Relaxed structures: P-3m1 La2O3(0001) on F-43m ZnS(111)A

4 cells of La2O3(0001) on 4 of ZnS(111)A, with [1-210] along [10-1]; the film is strained by −3.2% and −3.2% in the plane and +4.1% along its normal. The learned potential PET-MAD placed the film on the substrate, for up to three pairs of terminations. DFT then relaxed up to 6 Å on each side of the interface, with the rest of the substrate held and the rest of the film rigid, and the same atoms of each slab alone.

The interface (24 La, 36 O, 32 S and 32 Zn atoms), relaxed in r2SCAN+rVV10:
124
Lattice="7.595 0 0 -3.7975 6.5775 0 0 0 56" pbc="T T F"
Zn -0.002 6.574 6.871
S 3.798 4.388 7.604
S 1.969 1.057 7.689
S 5.622 1.058 7.681
S 0.003 4.468 7.702
Zn -0.002 2.191 8.272
Zn 3.796 2.352 8.584
Zn -2.036 5.405 8.589
Zn 2.04 5.409 8.587
S 0 2.194 10.679
S 3.797 2.2 10.882
S -1.904 5.479 10.888
S 1.905 5.481 10.885
Zn 0.001 0.033 11.599
Zn 3.798 0.003 11.605
Zn -1.873 3.274 11.598
Zn 1.873 3.276 11.597
S 0 0 13.924
S 3.798 0 13.924
S -1.899 3.289 13.924
S 1.899 3.289 13.924
Zn 1.899 1.096 14.699
Zn 5.696 1.096 14.699
Zn 0 4.385 14.699
Zn 3.797 4.385 14.699
S 1.899 1.096 17.025
S 5.696 1.096 17.025
S 0 4.385 17.025
S 3.797 4.385 17.025
Zn 0 2.192 17.8
Zn 3.797 2.192 17.8
Zn -1.899 5.481 17.8
Zn 1.899 5.481 17.8
S 0 2.192 20.125
S 3.797 2.192 20.125
S -1.899 5.481 20.125
S 1.899 5.481 20.125
Zn 0 0 20.9
Zn 3.798 0 20.9
Zn -1.899 3.289 20.9
Zn 1.899 3.289 20.9
S 0 0 23.226
S 3.798 0 23.226
S -1.899 3.289 23.226
S 1.899 3.289 23.226
Zn 1.899 1.096 24.001
Zn 5.696 1.096 24.001
Zn 0 4.385 24.001
Zn 3.797 4.385 24.001
S 1.889 1.089 26.318
S 5.705 1.089 26.318
S 0 4.384 26.349
S 3.797 4.394 26.318
Zn 3.797 2.191 27.01
Zn 0 2.181 27.133
Zn -1.908 5.484 27.134
Zn 1.907 5.484 27.134
S 3.797 2.189 29.358
S 0 2.035 29.455
S -2.033 5.555 29.456
S 2.032 5.555 29.456
Zn -1.816 3.333 29.827
Zn 1.815 3.333 29.827
Zn 0 6.477 29.828
O 3.797 0.007 31.894
O 1.908 3.279 31.894
O 5.686 3.279 31.894
O 3.797 6.573 32.35
La 0 2.199 32.613
La -1.89 5.472 32.614
La 1.889 5.472 32.614
La 3.797 2.188 32.675
O 0 4.38 34.14
O 1.995 1.148 34.203
O 5.598 1.147 34.203
O 3.797 4.268 34.203
La 3.797 6.573 35.693
La 3.797 0.01 35.753
La 1.911 3.277 35.753
La 5.684 3.277 35.753
O 0 2.168 36.438
O -1.916 5.486 36.438
O 1.915 5.486 36.438
O 3.797 2.188 36.506
O 1.899 3.284 38.251
O 5.696 3.284 38.251
O 0 6.573 38.251
O 3.797 6.573 38.251
La 0 2.188 38.963
La 3.797 2.188 38.963
La -1.899 5.476 38.963
La 1.898 5.476 38.963
O 1.899 1.093 40.523
O 5.696 1.093 40.523
O 0 4.381 40.523
O 3.797 4.381 40.523
La 1.899 3.284 42.083
La 5.696 3.284 42.083
La 0 6.573 42.083
La 3.797 6.573 42.083
O 0 2.188 42.794
O 3.797 2.188 42.794
O -1.899 5.476 42.794
O 1.899 5.476 42.794
O 1.898 3.286 44.562
O 5.696 3.286 44.562
O 0 6.574 44.562
O 3.797 6.574 44.562
La 0 2.186 45.288
La 3.797 2.186 45.288
La -1.899 5.474 45.288
La 1.898 5.474 45.288
O 1.895 1.099 46.843
O 5.692 1.099 46.843
O -0.004 4.388 46.843
O 3.793 4.388 46.843
La 1.899 3.282 48.426
La 5.697 3.282 48.426
La 0.001 6.571 48.426
La 3.798 6.571 48.426
O 0 2.187 49.135
O 3.798 2.187 49.135
O -1.899 5.476 49.135
O 1.899 5.476 49.135

The strained slab of P-3m1 La2O3(0001) alone (24 La and 36 O atoms), relaxed in r2SCAN+rVV10:
60
Lattice="7.595 0 0 -3.7975 6.5775 0 0 0 30.24" pbc="T T F"
O 1.897 3.281 6.52
O 5.694 3.281 6.52
O -0.002 6.57 6.52
O 3.796 6.569 6.52
La -0.002 2.184 7.216
La 3.795 2.184 7.215
La -1.901 5.473 7.216
La 1.897 5.473 7.216
O 1.897 1.089 8.784
O 5.695 1.088 8.784
O -0.002 4.378 8.784
O 3.796 4.377 8.784
La 1.896 3.281 10.34
La 5.693 3.281 10.34
La -0.003 6.57 10.34
La 3.795 6.57 10.34
O -0.003 2.185 11.058
O 3.795 2.185 11.058
O -1.901 5.474 11.058
O 1.896 5.473 11.058
O 1.896 3.281 12.848
O 5.694 3.281 12.848
O -0.002 6.57 12.848
O 3.795 6.57 12.848
La -0.003 2.185 13.56
La 3.795 2.185 13.56
La -1.901 5.473 13.56
La 1.896 5.473 13.56
O 1.896 1.09 15.12
O 5.694 1.09 15.12
O -0.002 4.378 15.12
O 3.795 4.378 15.12
La 1.896 3.281 16.68
La 5.694 3.281 16.68
La -0.002 6.57 16.68
La 3.795 6.57 16.68
O -0.002 2.185 17.391
O 3.795 2.185 17.391
O -1.901 5.474 17.391
O 1.896 5.474 17.391
O 1.896 3.283 19.159
O 5.693 3.283 19.159
O -0.003 6.572 19.159
O 3.795 6.572 19.159
La -0.003 2.183 19.885
La 3.795 2.183 19.885
La -1.901 5.471 19.885
La 1.896 5.471 19.885
O 1.892 1.096 21.44
O 5.69 1.096 21.44
O -0.006 4.385 21.44
O 3.791 4.385 21.44
La 1.897 3.279 23.023
La 5.695 3.279 23.023
La -0.002 6.568 23.023
La 3.796 6.568 23.023
O -0.002 2.184 23.732
O 3.795 2.184 23.732
O -1.901 5.473 23.732
O 1.896 5.473 23.732

The interface (24 La, 36 O, 32 S and 32 Zn atoms), relaxed in r2SCAN+rVV10:
124
Lattice="7.595 0 0 -3.7975 6.5775 0 0 0 56" pbc="T T F"
S 1.9 1.062 6.807
S -0.032 4.409 6.81
S 3.834 4.409 6.808
Zn 0.385 2.419 7.741
Zn 3.415 2.419 7.739
Zn 1.9 5.043 7.74
Zn -1.897 5.488 7.682
S -0.017 2.185 10.005
S 3.81 2.186 10.004
S -1.898 5.483 10.027
S 1.898 5.5 10.004
Zn -1.901 3.311 10.784
Zn 1.896 3.291 10.796
Zn -3.78 6.568 10.784
Zn -0.018 6.57 10.783
S 0 0 13.113
S 3.798 0 13.113
S -1.899 3.289 13.113
S 1.899 3.289 13.113
Zn 1.899 1.096 13.888
Zn 5.696 1.096 13.888
Zn 0 4.385 13.888
Zn 3.797 4.385 13.888
S 1.899 1.096 16.213
S 5.696 1.096 16.213
S 0 4.385 16.213
S 3.797 4.385 16.213
Zn 0 2.192 16.988
Zn 3.797 2.192 16.988
Zn -1.899 5.481 16.988
Zn 1.899 5.481 16.988
S 0 2.192 19.314
S 3.797 2.192 19.314
S -1.899 5.481 19.314
S 1.899 5.481 19.314
Zn 0 0 20.089
Zn 3.798 0 20.089
Zn -1.899 3.289 20.089
Zn 1.899 3.289 20.089
S 0 0 22.414
S 3.798 0 22.414
S -1.899 3.289 22.414
S 1.899 3.289 22.414
Zn 1.899 1.096 23.19
Zn 5.696 1.096 23.19
Zn 0 4.385 23.19
Zn 3.797 4.385 23.19
S 3.8 4.383 25.444
S 1.883 1.105 25.544
S 5.717 1.105 25.544
S 0.003 4.362 25.544
Zn 3.8 2.23 26.247
Zn -1.931 5.459 26.245
Zn 1.936 5.459 26.246
Zn 0.003 2.19 26.435
S -1.992 5.419 28.549
S 3.803 2.299 28.551
S 2.003 5.42 28.551
Zn 0.005 6.571 28.783
S 0.005 2.188 28.852
Zn 1.942 3.305 29.588
Zn 5.663 3.306 29.589
Zn 3.804 6.529 29.589
S 0.005 6.569 30.97
O 1.994 3.333 31.581
O 5.614 3.334 31.582
O 3.804 6.469 31.582
La 0.007 2.186 32.498
La 3.803 2.183 32.721
La -1.887 5.476 32.725
La 1.903 5.478 32.721
O 0.009 6.572 33.591
O 1.566 1.289 34.117
O 6.048 1.283 34.119
O 0.003 3.985 34.119
O 3.803 4.378 34.062
La 0.007 0.058 35.771
La -1.835 3.248 35.771
La 1.851 3.249 35.77
La 0.008 6.57 35.836
O 3.804 2.204 36.443
O -1.908 5.464 36.441
O 1.923 5.464 36.444
O 0.008 2.185 36.628
O -1.891 3.281 38.331
O 1.906 3.281 38.331
O -3.79 6.57 38.331
O 0.008 6.57 38.331
La 0.007 2.185 39.044
La 3.805 2.185 39.044
La -1.891 5.474 39.044
La 1.906 5.474 39.044
O 1.906 1.09 40.604
O 5.704 1.09 40.604
O 0.008 4.379 40.604
O 3.805 4.379 40.604
La -1.891 3.282 42.164
La 1.906 3.282 42.164
La -3.79 6.571 42.164
La 0.008 6.571 42.164
O 0.008 2.185 42.875
O 3.805 2.185 42.875
O -1.891 5.474 42.875
O 1.906 5.474 42.875
O -1.892 3.283 44.642
O 1.906 3.283 44.642
O -3.79 6.572 44.642
O 0.007 6.572 44.642
La 0.007 2.183 45.369
La 3.805 2.183 45.369
La -1.891 5.472 45.369
La 1.906 5.472 45.369
O 1.902 1.097 46.924
O 5.7 1.097 46.924
O 0.004 4.385 46.924
O 3.801 4.385 46.924
La -1.89 3.28 48.507
La 1.907 3.28 48.507
La -3.789 6.569 48.507
La 0.008 6.569 48.507
O 0.008 2.185 49.216
O 3.805 2.185 49.216
O -1.891 5.474 49.216
O 1.907 5.474 49.216
